Relaxed structures: P-3m1 Sc2C(01-11) on Fm-3m ZrN(100)

2 cells of Sc2C(01-11) on 4 of ZrN(100), with [2-1-10] along [011]; the film is strained by +2.2% and −2.5% in the plane and −0.1% along its normal. The learned potential PET-MAD placed the film on the substrate, for up to three pairs of terminations. DFT then relaxed up to 6 Å on each side of the interface, with the rest of the substrate held and the rest of the film rigid, and the same atoms of each slab alone.

The interface (10 C, 24 N, 20 Sc and 24 Zr atoms), relaxed in r2SCAN+rVV10:
78
Lattice="3.2387 0 0 0 12.9546 0 0 0 38.4" pbc="T T F"
N 0.004 0.001 7.231
N 0.004 3.24 7.231
N 0.004 6.478 7.231
N 0.004 9.717 7.231
Zr 1.621 1.62 7.434
Zr 1.621 4.858 7.434
Zr 1.621 8.097 7.434
Zr 1.621 11.336 7.434
Zr 3.238 -0.001 9.619
N 1.621 1.619 9.586
Zr 3.238 3.238 9.619
N 1.621 4.857 9.586
Zr 3.238 6.476 9.619
N 1.621 8.096 9.586
Zr 3.238 9.715 9.619
N 1.621 11.335 9.586
N 0 0 11.895
Zr 1.619 1.619 11.895
N 0 3.239 11.895
Zr 1.619 4.858 11.895
N 0 6.477 11.895
Zr 1.619 8.097 11.895
N 0 9.716 11.895
Zr 1.619 11.335 11.895
Zr 0 0 14.185
N 1.619 1.619 14.185
Zr 0 3.239 14.185
N 1.619 4.858 14.185
Zr 0 6.477 14.185
N 1.619 8.097 14.185
Zr 0 9.716 14.185
N 1.619 11.335 14.185
Zr 1.605 1.621 16.487
N 3.228 3.236 16.47
Zr 1.613 4.854 16.485
N 0.004 6.473 16.497
Zr 1.634 8.098 16.487
N 0.011 9.714 16.47
Zr 1.626 11.331 16.486
N 3.235 12.951 16.497
Zr 3.223 0.016 18.727
Zr 0.017 6.494 18.727
N 1.574 1.607 18.785
Zr 3.175 3.22 18.838
N 1.592 4.862 18.77
N 1.665 8.084 18.785
Zr 0.065 9.698 18.838
N 1.647 11.339 18.771
Sc 1.526 4.806 21
Sc 1.714 11.283 21
Sc 1.435 1.676 21.135
C 3.104 3.263 21.092
Sc 1.805 8.153 21.135
C 0.135 9.74 21.092
Sc 2.86 3.196 23.342
Sc 0.38 9.673 23.342
C 1.186 1.644 23.532
C 2.054 8.121 23.532
Sc 2.701 0.079 23.732
Sc 0.538 6.556 23.732
Sc 0.81 1.71 25.773
Sc 2.429 8.187 25.773
C 2.431 0.163 26.052
C 0.811 6.641 26.052
Sc 2.428 5.09 26.335
Sc 0.809 11.568 26.335
Sc 2.43 0.307 28.357
Sc 0.81 6.785 28.357
C 2.429 5.227 28.586
C 0.81 11.704 28.586
Sc 0.81 3.651 28.748
Sc 2.429 10.129 28.748
Sc 2.427 5.234 30.847
Sc 0.808 11.711 30.847
C 0.806 3.675 30.985
C 2.426 10.152 30.985
Sc 2.421 2.248 31.24
Sc 0.802 8.726 31.24

The strained slab of P-3m1 Sc2C(01-11) alone (10 C and 20 Sc atoms), relaxed in r2SCAN+rVV10:
30
Lattice="3.2387 0 0 0 12.9546 0 0 0 24" pbc="T T F"
Sc 0.808 4.545 6.85
Sc 2.429 11.023 6.85
C 2.427 3.104 7.077
C 0.81 9.582 7.077
Sc 0.808 1.527 7.205
Sc 2.429 8.004 7.205
Sc 2.428 3.13 9.31
Sc 0.81 9.608 9.31
C 0.808 1.571 9.466
C 2.429 8.048 9.466
Sc 2.428 0.004 9.696
Sc 0.809 6.481 9.696
Sc 0.809 1.676 11.725
Sc 2.428 8.153 11.725
C 2.429 0.129 12.004
C 0.81 6.606 12.004
Sc 2.427 5.056 12.287
Sc 0.808 11.533 12.287
Sc 2.429 0.273 14.309
Sc 0.809 6.75 14.309
C 2.428 5.193 14.538
C 0.809 11.67 14.538
Sc 0.808 3.617 14.7
Sc 2.428 10.094 14.7
Sc 2.426 5.2 16.799
Sc 0.806 11.677 16.799
C 0.805 3.64 16.937
C 2.425 10.118 16.937
Sc 2.42 2.214 17.192
Sc 0.801 8.691 17.192
